Relaxed structures: amorphous SiO2/HfO2 with an oxide layer of 50% W and 50% Yb

Each slab has the added oxide between SiO2 below and HfO2 above. Learned potentials melted, quenched and relaxed it. DFT then relaxed only its middle, for up to 12 steps.

A slab (Hf24O114Si24W4Yb4), relaxed in r2SCAN:
170
Lattice="10.5 0 0 0 10.5 0 0 0 30" pbc="T T F"
O 8.882 0.385 5.023
O 0.942 1.291 5.116
O 3.593 0.827 5.25
O 0.524 9.231 5.245
O 6.196 0.616 5.335
O 0.556 6.672 5.477
Si 10.387 0.167 5.603
O 7.774 2.646 5.816
O 2.601 3.229 5.758
Si 7.65 1.052 5.869
Si 2.325 1.642 5.859
O 9.667 4.363 5.974
O 2.803 8.039 5.982
Si 1.197 8.036 6.098
Si 4.857 0.524 6.233
O 7.023 5.058 6.239
O 5.389 7.23 6.165
Si 0.125 5.529 6.544
Si 8.195 3.984 6.595
O 4.294 5.002 6.57
Si 5.708 5.776 6.826
Si 4.173 8.086 6.842
O 4.696 9.592 6.935
Si 2.924 4.26 6.973
O 10.269 0.291 7.213
O 1.544 5.079 7.204
O 7.701 0.554 7.42
O 2.305 1.253 7.462
O 4.858 1.587 7.491
O 9.619 6.216 7.637
O 0.794 8.129 7.695
O 8.791 8.791 8.117
Si 8.999 10.402 8.123
O 8.339 3.732 8.192
O 3.883 7.493 8.336
Si 3.509 1.893 8.369
O 3.242 3.494 8.378
O 5.988 5.991 8.414
Si 9.894 7.629 8.374
Si 4.907 6.733 9.413
O 9.189 0.401 9.646
O 3.487 1.208 9.825
Si 8.124 3.737 9.785
O 10.261 7.527 9.93
O 7.47 2.301 10.191
O 4.029 5.567 10.174
O 9.681 3.835 10.289
O 5.672 7.666 10.478
O 7.298 4.872 10.602
O 1.289 2.302 10.741
Si 8.237 1.019 10.823
Si 2.786 1.795 11.166
Si 10.467 2.938 11.345
O 3.674 3.11 11.507
Si 3.924 4.715 11.546
Si 10.419 7.943 11.457
O 7.33 10.428 11.515
O 9.375 1.781 11.866
O 0.934 9.165 11.852
Yb 6.893 8.415 11.95
O 9.001 8.24 12.116
Si 6.894 4.933 12.216
O 0.277 6.515 12.239
O 2.564 0.705 12.344
O 2.626 5.267 12.347
O 5.275 4.968 12.377
O 0.332 3.868 12.657
O 7.503 3.638 12.927
Si 1.157 5.296 12.931
O 7.425 6.342 12.857
O 3.345 7.961 13.286
W 1.322 10.135 13.5
O 0.309 1.003 13.91
Yb 8.771 2.501 13.989
Yb 9.243 6.905 13.958
O 0.359 8.866 14.394
O 5.573 9.58 14.369
O 7.582 0.896 14.466
O 1.028 5.704 14.457
O 8.105 8.736 14.6
O 9.087 4.678 14.797
W 3.961 8.565 14.763
O 2.786 10.078 14.755
O 5.214 7.105 15.017
Si 7.07 9.986 14.956
O 5.383 4.433 15.689
Si 5.74 5.997 16.036
O 7.35 6.154 16.151
O 9.853 7.044 16.164
O 3.018 7.825 16.209
O 4.416 1.858 16.429
Hf 9.236 8.932 16.437
O 2.793 4.427 16.466
Yb 1.384 6.149 16.474
O 8.069 3.103 16.613
W 8.731 4.82 16.568
O 7.297 9.841 16.575
O 10.334 10.48 16.929
W 4.263 3.556 16.959
O 10.384 4.706 17.241
O 4.991 6.201 17.492
O 4.92 9.545 17.606
Hf 3.985 0.747 18.326
O 5.545 3.824 18.345
Hf 3.847 7.946 18.295
O 8.548 8.41 18.261
O 3.126 2.663 18.387
O 7.873 4.956 18.402
O 2.258 6.608 18.45
O 2.589 9.711 18.533
Hf 10.145 0.933 18.65
Hf 7.346 2.549 18.635
Hf 6.833 9.61 18.627
O 8.2 0.711 18.654
O 5.87 1.06 18.866
O 9.456 2.842 18.969
O 5.825 7.735 19.148
Hf 6.146 5.797 19.373
O 10.236 6.314 19.63
O 10.364 9.778 19.738
O 1.143 1.316 19.982
Hf 9.317 4.566 20.057
Hf 9.376 8.088 20.171
O 3.574 0.924 20.326
Hf 2.356 2.916 20.256
O 3.532 4.651 20.329
Hf 1.778 6.25 20.345
O 3.424 7.996 20.311
O 7.419 3.363 20.439
O 0.899 4.29 20.434
Hf 1.843 9.776 20.402
O 7.792 6.245 20.48
O 7.63 9.353 20.501
O 0.932 8.006 20.929
O 5.421 6.178 21.41
O 5.306 2.74 21.737
O 5.318 9.731 21.715
O 8.906 4.523 22.068
O 8.829 7.928 22.137
O 8.7 1.053 22.163
O 2.898 2.768 22.2
Hf 4.399 4.485 22.227
O 2.914 6.263 22.225
Hf 4.378 8.01 22.183
O 2.866 9.751 22.217
Hf 4.452 0.976 22.251
Hf 7.295 2.75 22.476
Hf 7.294 6.253 22.476
Hf 7.295 9.751 22.479
O 6.405 1 23.101
O 0.38 2.741 23.133
O 6.406 4.501 23.094
O 0.379 6.246 23.135
O 6.404 8.001 23.103
O 0.379 9.745 23.144
Hf 9.817 0.998 23.849
Hf 9.818 4.499 23.836
Hf 9.817 7.999 23.845
O 3.457 0.997 24.022
O 3.459 4.5 24.021
O 3.461 7.999 24.032
Hf 2.131 2.746 24.069
Hf 2.131 6.247 24.071
Hf 2.132 9.744 24.074
O 8.603 2.748 24.195
O 8.601 6.243 24.191
O 8.6 9.745 24.202
O 1.091 0.999 24.918
O 1.092 4.494 24.909
O 1.09 7.993 24.916

A slab (Hf24O114Si24W4Yb4), relaxed in r2SCAN:
170
Lattice="10.5 0 0 0 10.5 0 0 0 30" pbc="T T F"
O 8.595 2.858 5.275
O 10.207 0.818 5.54
O 0.786 3.398 5.451
O 5.875 2.416 5.597
O 2.65 5.409 5.614
O 3.262 2.797 5.75
O 3.583 8.041 5.824
O 1.741 9.798 5.816
Si 10.053 2.413 5.878
O 4.184 0.282 6.036
Si 7.246 3.088 6.176
Si 2.167 3.931 6.155
O 9.866 8.601 6.234
Si 4.482 1.883 6.281
Si 0.245 10.005 6.35
O 5.073 6.066 6.388
Si 3.532 6.531 6.428
O 7.477 7.368 6.425
Si 3.209 9.513 6.411
O 7.181 4.684 6.459
Si 6.567 6.095 6.962
Si 8.673 8.107 7.258
O 10.048 2.59 7.488
O 7.49 2.323 7.586
O 2.063 4.099 7.789
O 4.572 2.184 7.87
O 2.935 6.519 7.948
O 0.291 10.341 7.94
O 3.147 9.309 8.013
O 8.343 9.506 8.052
Si 8.811 2.454 8.508
O 8.938 7.068 8.527
O 6.499 6.269 8.583
Si 2.335 5.307 8.86
Si 9.527 10.202 8.95
Si 4.95 1.58 9.308
O 4.98 10.457 9.335
O 9.052 1.167 9.414
O 8.805 3.754 9.425
Si 3.751 9.418 9.511
Si 7.676 6.787 9.599
O 0.992 5.726 9.673
O 6.379 2.042 9.916
O 3.404 4.872 10.018
O 9.645 9.432 10.341
O 3.81 2.022 10.368
O 4.345 8.168 10.389
O 7.405 8.154 10.456
O 2.541 9.953 10.465
O 7.765 5.635 10.738
Si 8.544 4.223 10.943
Si 0.596 5.74 11.261
Si 8.285 9.268 11.267
Si 6.91 1.688 11.427
O 7.554 0.198 11.481
O 9.94 4.67 11.614
Si 3.366 4.953 11.65
O 0.273 7.258 11.691
O 7.866 2.983 11.768
Si 4.031 2.042 11.981
Si 4.476 7.813 11.993
O 1.86 5.258 12.126
Si 2.412 9.997 12.074
O 4.253 6.207 12.156
O 5.566 1.67 12.342
O 3.79 3.584 12.392
O 3.023 0.911 12.611
O 0.902 9.757 12.575
O 3.187 8.659 12.724
O 8.924 8.757 12.667
Si 0.003 8.392 12.827
O 5.754 8.169 12.861
O 7.32 5.567 14.033
O 0.489 7.83 14.279
O 7.033 0.368 14.392
Yb 6.308 7.338 14.694
O 9.634 4.109 14.752
O 2.305 4.463 14.886
O 9.852 10.321 14.933
Yb 2.471 8.318 15.094
O 8.16 8.299 15.11
O 4.162 6.965 15.323
O 5.047 4.379 15.357
O 3.906 9.915 15.396
W 8.11 4.879 15.502
W 8.107 10.142 15.531
W 3.643 5.226 15.835
Hf 0.624 4.433 16.076
O 5.152 1.84 16.223
O 0.849 2.481 16.219
O 7.471 3.472 16.351
O 1.615 6.455 16.434
Yb 10.1 7.848 16.351
O 9.511 5.793 16.475
Hf 0.122 0.77 16.57
O 7.017 6.147 16.568
O 1.352 9.45 16.566
O 6.374 9.555 16.605
W 4.855 0.217 16.687
O 8.587 1.099 16.758
O 8.809 9.205 17.374
O 3.335 4.894 17.602
O 3.557 0.229 18.014
O 0.635 4.474 18.206
Yb 7.14 2.563 18.312
O 3.087 7.767 18.441
O 0.681 0.549 18.471
O 6.069 0.596 18.503
O 5.726 4.214 18.471
O 5.756 7.717 18.467
O 0.527 7.792 18.485
Hf 6.872 5.897 18.617
Hf 1.867 6.121 18.614
Hf 7.191 9.189 18.699
Hf 1.984 9.445 18.708
O 8.311 4.625 19.11
O 8.168 7.358 19.24
O 8.939 2.238 19.379
O 3.511 2.4 19.827
Hf 10.046 4.045 19.87
Hf 4.619 0.777 20.016
Hf 4.5 4.08 20.024
Hf 4.482 7.713 20.019
O 8.724 9.723 19.994
Hf 10.037 0.793 20.074
O 3.301 5.817 20.057
Hf 9.832 7.915 20.085
O 3.415 9.552 20.206
O 0.445 5.981 20.365
O 5.975 2.438 20.48
O 5.867 5.989 20.464
O 0.757 9.437 20.481
O 5.968 9.357 20.468
O 0.654 2.472 20.564
O 4.759 0.699 22.123
O 10.009 0.705 22.117
O 4.755 4.202 22.12
O 10.004 4.204 22.118
O 4.758 7.702 22.123
O 10.007 7.696 22.12
O 2.034 0.697 22.319
O 7.286 0.699 22.309
O 2.033 4.199 22.323
O 7.282 4.199 22.311
O 2.034 7.693 22.321
O 7.284 7.699 22.311
Hf 0.92 2.448 22.604
Hf 6.168 2.448 22.601
Hf 0.918 5.946 22.61
Hf 6.168 5.949 22.6
Hf 0.921 9.446 22.603
Hf 6.168 9.449 22.605
Hf 3.506 0.696 23.708
Hf 8.756 0.699 23.7
Hf 3.506 4.197 23.709
Hf 8.752 4.198 23.701
Hf 3.506 7.695 23.71
Hf 8.753 7.697 23.702
O 2.357 2.447 24.135
O 4.799 2.448 24.074
O 7.605 2.449 24.127
O 10.047 2.451 24.073
O 2.359 5.946 24.141
O 4.802 5.949 24.077
O 7.606 5.949 24.126
O 10.047 5.948 24.082
O 2.357 9.445 24.133
O 7.607 9.449 24.128
O 4.799 9.451 24.08
O 10.047 9.451 24.07

A slab (Hf24O114Si24W4Yb4), relaxed in r2SCAN:
170
Lattice="10.5 0 0 0 10.5 0 0 0 30" pbc="T T F"
O 2.804 2.815 5.306
O 8.186 3.61 5.287
O 4.209 0.537 5.516
O 5.684 2.677 5.453
O 9.304 6.249 5.543
O 0.268 4.088 5.627
O 7.726 0.898 5.671
O 0.856 7.983 5.728
Si 4.201 2.12 5.879
O 6.186 9.282 5.949
Si 7.235 2.443 5.961
Si 9.264 4.665 5.96
O 3.549 8.567 6.036
O 8.827 8.846 5.97
Si 1.425 3.113 6.197
Si 9.853 7.605 6.279
Si 4.667 9.713 6.337
Si 7.643 9.903 6.362
O 0.707 1.694 6.591
Si 2.077 8.446 6.712
O 1.689 9.894 7.316
O 4.124 2.274 7.484
O 8.797 4.752 7.515
O 7.365 2.613 7.584
O 1.978 3.761 7.582
Si 0.971 0.713 7.874
O 2.145 7.383 7.944
O 10.065 7.369 7.906
O 4.688 10.034 7.926
O 7.71 10.076 7.973
Si 2.926 2.761 8.451
Si 7.881 3.848 8.501
O 10.11 0.345 8.637
O 1.993 1.491 8.881
Si 0.854 7.152 8.909
O 6.745 4.802 9.1
Si 8.692 10.336 9.199
O 1.064 5.615 9.359
O 8.921 3.33 9.614
Si 4.698 9.749 9.557
O 2.923 3.64 9.819
O 4.924 8.15 9.802
O 8.661 8.922 10.017
O 8.149 0.962 10.237
O 0.827 7.982 10.299
Si 1.745 4.626 10.441
O 3.372 10.194 10.419
O 5.894 10.453 10.421
Si 6.658 4.795 10.717
O 6.015 3.361 11.048
O 5.518 5.836 11.105
Si 9.294 3.735 11.153
O 0.401 4.086 11.202
Si 5.299 7.416 11.197
Si 7.074 0.531 11.388
O 8.139 4.945 11.388
O 2.696 5.395 11.504
Si 8.222 8.517 11.536
O 1.507 1.334 11.643
Si 2.925 0.679 11.653
O 3.994 1.88 11.743
O 6.743 7.908 11.726
Si 0.442 8.078 11.899
O 9.382 7.558 12.104
Si 5.314 2.578 12.241
O 9.032 2.576 12.198
O 4.056 7.592 12.234
O 8.007 9.983 12.252
O 0.476 9.549 12.421
O 6.404 1.418 12.573
Si 2.898 6.502 12.633
Yb 10.266 0.967 12.671
O 1.452 7.192 12.835
O 3.216 10.404 13.18
O 4.926 3.609 13.456
O 3.396 5.807 14.021
O 9.005 0.286 14.544
O 0.435 2.123 14.536
W 4.61 4.613 15.009
W 3.487 10.285 14.988
O 5.259 10.427 15.33
O 8.534 3.222 15.387
O 5.787 5.921 15.357
W 9.486 1.685 15.518
O 2.796 8.773 15.621
O 2.773 1.183 15.818
O 5.534 3.35 15.957
O 3.193 4.563 16.177
O 8.051 8.369 16.441
Hf 6.82 9.88 16.645
O 7.755 1.218 16.728
Yb 1.962 6.668 16.697
Hf 6.962 6.791 16.833
O 5.542 8.299 16.846
Yb 1.774 2.995 16.96
O 10.491 1.471 17.073
Hf 7.256 3.189 17.053
O 0.691 4.987 17.124
O 8.03 5.055 17.281
O 0.381 7.834 17.611
O 3.064 6.904 18.437
O 6.124 10.302 18.52
O 3.167 2.67 18.585
O 6.03 2.857 18.616
O 6.251 6.638 18.635
O 8.639 3 18.696
Hf 9.841 4.787 18.683
O 8.783 9.899 18.729
O 3.543 10.214 18.834
O 0.623 3.08 18.858
Yb 4.79 8.328 18.88
O 9.048 6.782 18.995
O 0.676 10.104 18.973
W 10.053 8.457 19.097
Hf 10.083 1.333 19.183
Hf 4.742 1.366 19.182
O 0.964 5.194 19.956
Hf 2.145 3.187 20.277
Hf 7.267 3.165 20.348
Hf 2.395 6.498 20.312
Hf 7.351 6.487 20.332
O 0.943 8.117 20.295
Hf 2.219 10.111 20.317
Hf 7.37 10.08 20.328
O 6.336 8.38 20.457
O 6.201 1.303 20.618
O 1.059 1.391 20.574
O 6.308 4.838 20.597
O 8.808 4.77 20.628
O 8.771 1.291 20.725
O 3.526 1.401 20.799
O 3.392 4.799 20.785
O 3.463 8.348 20.76
O 8.892 8.502 20.779
O 2.372 3.094 22.411
O 7.623 3.102 22.414
O 2.377 6.6 22.41
O 7.625 6.599 22.415
O 2.376 10.106 22.414
O 7.627 10.099 22.415
O 4.901 3.097 22.608
O 10.151 3.1 22.61
O 4.903 6.6 22.611
O 10.153 6.598 22.604
O 4.905 10.1 22.605
O 10.153 10.099 22.612
Hf 3.786 1.348 22.898
Hf 9.039 1.349 22.898
Hf 3.79 4.848 22.894
Hf 9.037 4.849 22.898
Hf 9.039 8.348 22.898
Hf 3.791 8.351 22.896
Hf 1.124 3.098 23.997
Hf 6.372 3.098 23.998
Hf 1.125 6.597 23.993
Hf 6.375 6.598 24.001
Hf 1.125 10.099 23.999
Hf 6.374 10.099 23.998
O 5.225 1.348 24.424
O 10.476 1.349 24.425
O 2.418 1.35 24.373
O 7.666 1.351 24.369
O 2.419 4.848 24.364
O 5.227 4.849 24.422
O 7.668 4.851 24.373
O 10.478 4.851 24.423
O 7.669 8.349 24.371
O 10.478 8.346 24.424
O 2.419 8.351 24.365
O 5.228 8.352 24.426

A slab (Hf24O114Si24W4Yb4), relaxed in r2SCAN:
170
Lattice="10.5 0 0 0 10.5 0 0 0 30" pbc="T T F"
O 7.322 1.73 5.383
O 6.641 9.567 5.463
O 9.236 10.458 5.492
O 7.495 7.1 5.649
O 0.609 8.67 5.608
O 7.77 4.581 5.701
Si 7.697 0.242 5.936
O 1.306 0.767 5.852
O 10.034 6.24 5.915
O 2.22 6.694 6.109
O 4.83 7.526 6.051
Si 0.179 10.134 6.147
Si 6.352 8.117 6.195
O 3.028 2.708 6.322
Si 7.357 3.101 6.29
Si 8.454 5.959 6.291
O 4.219 4.967 6.411
Si 0.727 7.261 6.409
Si 3.73 6.478 6.676
O 5.844 3.1 6.907
Si 1.938 1.7 7.024
Si 4.263 3.494 7.078
O 8.655 2.882 7.218
O 7.672 0.173 7.57
O 0.671 2.4 7.825
O 6.643 8.289 7.778
O 0.143 10.117 7.777
O 8.443 6.073 7.925
O 0.541 7.594 8.009
O 2.887 0.908 8.11
O 3.634 6.554 8.273
Si 9.725 2.888 8.406
Si 7.491 9.409 8.579
O 3.903 3.24 8.67
Si 0.024 8.908 8.857
O 10.012 4.357 9.041
O 8.897 8.78 9.072
Si 3.277 1.814 9.377
Si 8.981 5.572 9.399
O 9.653 1.712 9.562
O 6.649 10.045 9.801
Si 3.702 6.423 9.907
O 0.61 9.821 10.117
O 4.4 1.053 10.2
O 1.869 1.814 10.232
O 7.76 4.969 10.249
Si 0.441 0.985 10.313
O 9.977 6.621 10.269
O 4.576 5.192 10.42
O 2.143 6.326 10.48
O 4.405 7.809 10.486
Si 5.812 0.502 10.824
Yb 6.124 3.959 10.989
O 6.508 1.867 11.282
Si 0.738 6.24 11.262
Si 5.362 8.233 11.72
O 6.931 7.584 11.763
O 10.452 1.183 11.851
O 0.243 4.796 11.881
O 5.381 9.845 11.931
O 0.872 7.112 12.682
O 6.034 4.824 13.002
O 4.984 7.357 13.059
O 8.259 0.048 13.2
Si 9.757 4.726 13.172
O 8.513 5.791 13.16
W 6.695 6.444 13.3
O 9.34 3.19 13.404
W 9.564 1.24 13.474
Si 1.2 6.597 14.196
O 0.399 0.346 14.261
O 2.701 6.012 14.316
O 0.212 5.24 14.454
O 3.38 1.171 14.556
O 5.399 9.41 14.842
O 6.687 7.01 15.023
O 3.487 3.755 15.064
O 8.902 1.437 15.272
Yb 7.531 10.207 15.258
O 0.936 7.616 15.43
Si 2.832 2.383 15.544
Si 3.284 5.273 15.644
W 4.546 0.233 15.709
O 1.239 2.408 15.807
O 6.022 1.194 15.872
O 3.449 7.88 16.026
O 9.269 9.602 16.344
Hf 0.101 0.575 16.369
O 1.775 9.969 16.35
O 4.594 5.746 16.488
Si 1.984 8.358 16.487
Yb 0.139 4.205 16.575
Hf 5.426 7.715 16.644
O 8.969 5.375 16.706
O 2.113 5.147 16.823
O 3.586 1.847 16.902
O 6.937 9.107 17.053
O 4.317 9.748 17.211
O 9.722 2.199 17.524
O 6.759 6.819 18.139
O 1.872 8.065 18.121
Hf 8.589 9.285 18.256
O 10.416 10.423 18.437
Hf 8.472 5.83 18.476
O 7.582 3.794 18.594
Yb 3.525 5.608 18.591
O 4.925 3.944 18.651
O 4.52 7.634 18.686
O 9.569 7.55 18.661
O 7.963 0.795 18.78
O 10.025 4.237 18.828
Hf 3.819 2.271 18.915
O 5.04 0.595 18.982
W 8.774 2.494 19.067
Hf 3.535 9.447 19.149
O 2.463 0.773 19.301
O 2.323 3.562 19.257
O 7.239 9.086 19.902
O 1.917 6.043 19.962
Hf 6.045 7.371 20.102
Hf 0.624 7.608 20.054
Hf 0.763 0.26 20.206
Hf 6.418 0.423 20.291
Hf 6.127 4.077 20.253
Hf 0.868 4.389 20.295
O 7.303 5.748 20.341
O 1.989 9.114 20.443
O 10.141 2.227 20.47
O 7.431 2.33 20.557
O 4.757 5.738 20.624
O 4.774 2.404 20.744
O 10.032 5.918 20.735
O 4.815 9.252 20.713
O 9.952 9.28 20.715
O 0.683 0.544 22.332
O 5.932 0.544 22.321
O 0.681 4.042 22.328
O 5.93 4.047 22.321
O 0.683 7.548 22.327
O 5.931 7.544 22.319
O 3.404 0.548 22.514
O 8.657 0.545 22.521
O 3.401 4.045 22.513
O 8.655 4.046 22.521
O 3.405 7.546 22.521
O 8.653 7.548 22.516
Hf 4.52 2.297 22.8
Hf 9.772 2.296 22.813
Hf 4.518 5.795 22.803
Hf 9.768 5.798 22.806
Hf 4.521 9.297 22.801
Hf 9.773 9.296 22.812
Hf 1.939 0.545 23.913
Hf 7.184 0.544 23.907
Hf 1.934 4.044 23.911
Hf 7.181 4.045 23.907
Hf 1.934 7.545 23.912
Hf 7.181 7.545 23.906
O 0.64 2.297 24.289
O 3.084 2.296 24.33
O 5.888 2.298 24.274
O 8.329 2.295 24.334
O 0.637 5.8 24.279
O 3.079 5.791 24.331
O 5.884 5.796 24.278
O 8.327 5.798 24.331
O 0.642 9.294 24.287
O 3.085 9.299 24.33
O 5.889 9.296 24.275
O 8.33 9.293 24.334

A slab (Hf24O114Si24W4Yb4), relaxed in r2SCAN:
170
Lattice="10.5 0 0 0 10.5 0 0 0 30" pbc="T T F"
O 2.17 0.05 5.298
O 4.675 0.869 5.323
O 9.89 1.242 5.257
O 7.197 1.579 5.5
O 4.207 8.718 5.66
O 5.341 3.475 5.778
Si 3.661 10.243 5.928
Si 0.76 0.581 5.951
Si 5.706 1.906 6.043
O 4.379 6.017 6.037
O 2.787 3.875 6.14
Si 8.631 1.666 6.251
Si 4.265 4.461 6.492
Si 4.683 7.5 6.65
O 0.191 9.733 6.657
O 8.65 3.185 6.84
O 0.354 4.46 6.808
O 1.183 1.843 6.876
O 6.298 7.531 6.912
Si 1.56 3.396 7.087
O 8.454 5.859 7.215
Si 9.352 4.511 7.443
O 8.646 0.603 7.493
O 3.704 10.429 7.553
O 5.608 1.663 7.66
Si 7.62 7.162 7.799
O 8.622 8.437 7.796
Si 9.533 9.768 7.8
O 3.813 7.754 8.006
O 4.452 4.374 8.117
Si 4.726 0.668 8.583
O 2.054 3.38 8.632
O 9.582 4.357 9.04
Si 3.165 4.467 9.23
O 2.57 5.989 9.222
O 7.137 6.853 9.31
O 10.131 9.954 9.326
Si 3.342 7.38 9.468
O 5.769 10.289 9.462
O 3.56 0.965 9.714
O 0.055 1.985 9.701
O 2.572 8.725 9.952
Si 10.438 3.535 10.179
O 4.663 7.113 10.362
Si 0.053 0.546 10.451
Si 6.254 7.197 10.604
Si 2.933 10.192 10.575
O 3.8 4.196 10.709
O 1.109 4.469 10.674
O 1.511 0.22 11.136
Si 5.72 10.004 11.079
O 6.566 8.647 11.244
O 4.164 9.884 11.61
O 9.592 0.69 11.769
O 9.869 3.291 11.793
O 6.564 6.131 11.761
O 6.419 0.675 11.913
Si 3.284 4.802 12.146
O 2.411 6.134 12.223
Yb 0.6 5.053 12.647
Si 9.452 2.005 12.735
O 9.252 6.095 12.929
O 7.931 2.408 13.053
O 2.532 3.717 13.143
O 4.652 4.964 13.122
Si 5.945 5.941 13.218
Si 6.697 1.399 13.336
O 5.421 2.126 13.933
O 5.482 7.313 13.983
O 10.336 1.747 14.121
O 7.007 5.091 14.072
Si 8.611 5.392 14.188
O 0.875 8.899 14.293
O 7.369 0.342 14.432
Yb 4.057 3.418 14.644
O 9.429 4.051 14.616
O 0.686 5.926 14.735
Yb 1.393 0.441 14.921
O 3.13 7.021 15.051
W 1.384 7.446 15.224
O 3.445 9.669 15.15
W 4.641 8.344 15.36
O 2.575 2.104 15.567
O 8.544 6.36 15.582
O 6.17 9.245 15.723
Hf 9.879 2.756 16.071
W 7.001 0.433 16.328
O 8.168 1.862 16.433
O 0.352 0.94 16.648
O 5.513 1.245 16.755
O 3.808 3.868 16.879
O 6.438 4.858 16.853
O 0.824 7.74 16.888
Si 2.478 2.92 16.987
O 1.062 3.789 16.968
O 4.558 7.726 17.017
W 7.888 5.876 17.213
O 9.1 4.338 17.301
O 7.144 7.485 17.568
O 7.378 10.24 18.001
O 2.2 1.988 18.288
Hf 5.342 4.242 18.584
O 9.369 6.354 18.62
O 1.861 9.519 18.613
O 9.819 9.548 18.732
Hf 0.595 0.689 18.793
O 9.954 2.46 18.758
Hf 0.163 4.502 18.783
O 4.272 5.994 18.78
O 1.422 6.065 18.828
O 4.439 2.558 18.942
Hf 5.492 7.662 18.923
O 4.708 9.5 18.944
Hf 0.614 7.938 18.969
Yb 5.714 0.922 19.096
O 6.942 2.955 19.131
O 6.828 5.6 19.26
O 1.749 4.064 20.147
Hf 8.489 2.433 20.211
O 7.153 8.055 20.161
Hf 3.135 9.56 20.248
Hf 8.43 9.651 20.178
Hf 3.005 2.47 20.29
Hf 2.933 5.948 20.273
O 1.872 0.774 20.429
Hf 8.288 6.347 20.354
O 7.298 0.748 20.47
O 9.365 4.41 20.536
O 1.95 7.835 20.488
O 9.766 0.77 20.659
O 4.343 4.336 20.723
O 4.429 7.684 20.72
O 9.706 7.841 20.706
O 4.372 0.792 20.792
O 8.507 2.55 22.357
O 3.256 2.556 22.361
O 3.249 6.065 22.365
O 8.501 6.06 22.358
O 3.247 9.563 22.362
O 8.497 9.56 22.355
O 0.534 2.557 22.549
O 5.783 2.558 22.549
O 0.527 6.059 22.556
O 5.775 6.06 22.558
O 0.525 9.561 22.556
O 5.775 9.559 22.557
Hf 4.662 0.81 22.844
Hf 9.912 0.809 22.841
Hf 4.667 4.307 22.845
Hf 9.918 4.305 22.84
Hf 4.66 7.811 22.85
Hf 9.912 7.81 22.842
Hf 1.999 2.557 23.943
Hf 7.251 2.555 23.94
Hf 1.998 6.06 23.947
Hf 7.25 6.058 23.942
Hf 1.996 9.561 23.946
Hf 7.248 9.558 23.942
O 3.291 0.81 24.318
O 8.541 0.804 24.315
O 3.294 4.308 24.314
O 8.545 4.304 24.308
O 3.289 7.815 24.322
O 8.541 7.81 24.312
O 0.848 0.813 24.371
O 6.1 0.811 24.37
O 0.854 4.307 24.369
O 6.106 4.306 24.37
O 0.848 7.81 24.369
O 6.101 7.809 24.372
